Relaxed point defects in Ca20Si8C3O42 (P1)

Each is one defect in a periodic cell, named by the atoms that it adds and removes. Nearby atoms may have rearranged, and its site needn't be the most stable one. Unless it was free, the lattice is the bulk crystal's, which may come from another functional.

One interstitial O atom (C3Ca20O43Si8), relaxed in r2SCAN with the lattice free:
74
Lattice="-0.0197 6.7221 -0.0027 -2.0472 0.0019 10.1995 14.0196 13.4039 -0.0118" pbc="T T T"
O 8.081 12.286 0.028
Si 1.418 1.682 0.286
O 11.556 17.309 0.257
Ca 1.532 4.899 0.432
Ca 4.601 9.91 0.45
O 10.049 14.676 0.721
O 2.039 7.165 1.121
O 13.449 18.951 1.107
O 0.253 2.384 1.205
O 5.847 11.652 1.343
Ca 7.727 7.761 1.435
O 8.032 10.021 1.418
Si 7.479 11.552 1.368
Ca 4.227 6.695 1.503
C 10.541 14.743 1.917
O 11.799 14.829 2.087
O 4.961 8.894 2.402
Ca 12.751 17.112 2.412
O 2.966 4.844 2.668
Ca 0.072 7.198 2.662
O 8.061 12.321 2.665
O 9.739 14.77 2.926
O 4.994 6.66 3.73
Ca 8.657 10.128 3.724
Ca 4.982 11.091 3.689
Si 5.497 8.194 3.759
O 7.118 8.327 3.832
O 12.892 18.988 3.877
O 10.883 17.275 3.967
O -0.404 2.328 4.085
O 2.785 4.718 4.171
Ca 8.457 13.341 4.616
O 1.34 7.238 4.843
Ca 11.456 15.127 4.844
Si 11.637 18.462 4.804
O 4.845 8.961 5.049
O 7.119 11.153 5.128
O 10.659 12.943 5.272
Si 0.37 1.692 5.381
Ca 0.556 5.026 5.395
Ca 3.48 6.72 5.482
O 9.063 15.516 5.831
O 12.369 17.854 6.127
O 1.082 2.88 6.244
O -0.822 1.066 6.301
Ca 3.28 9.968 6.442
O 4.856 11.777 6.361
Si 6.487 11.903 6.432
Ca 6.733 8.964 6.523
O 7.055 13.427 6.517
C 9.516 15.441 7.041
O 2.216 5.338 7.305
O 10.76 15.326 7.255
O 3.921 7.78 7.466
Ca 11.935 12.994 7.564
Ca -0.916 2.976 7.775
O 6.987 11.159 7.786
O 8.682 15.442 8.03
O 0.15 5.259 8.129
C 1.4 5.337 8.313
Ca 4.18 12.324 8.736
Si 4.426 8.513 8.816
O 3.902 10.053 8.752
Ca 7.657 13.334 8.847
O 6.053 8.39 8.901
O 11.732 17.782 9.038
O -1.422 1.133 9.175
O 9.918 12.972 9.161
O 1.886 5.378 9.516
Ca 7.382 10.105 9.728
Ca 10.474 15.198 9.822
O 0.424 2.831 9.996
Si 10.578 18.456 9.973
O 3.79 7.781 10.139
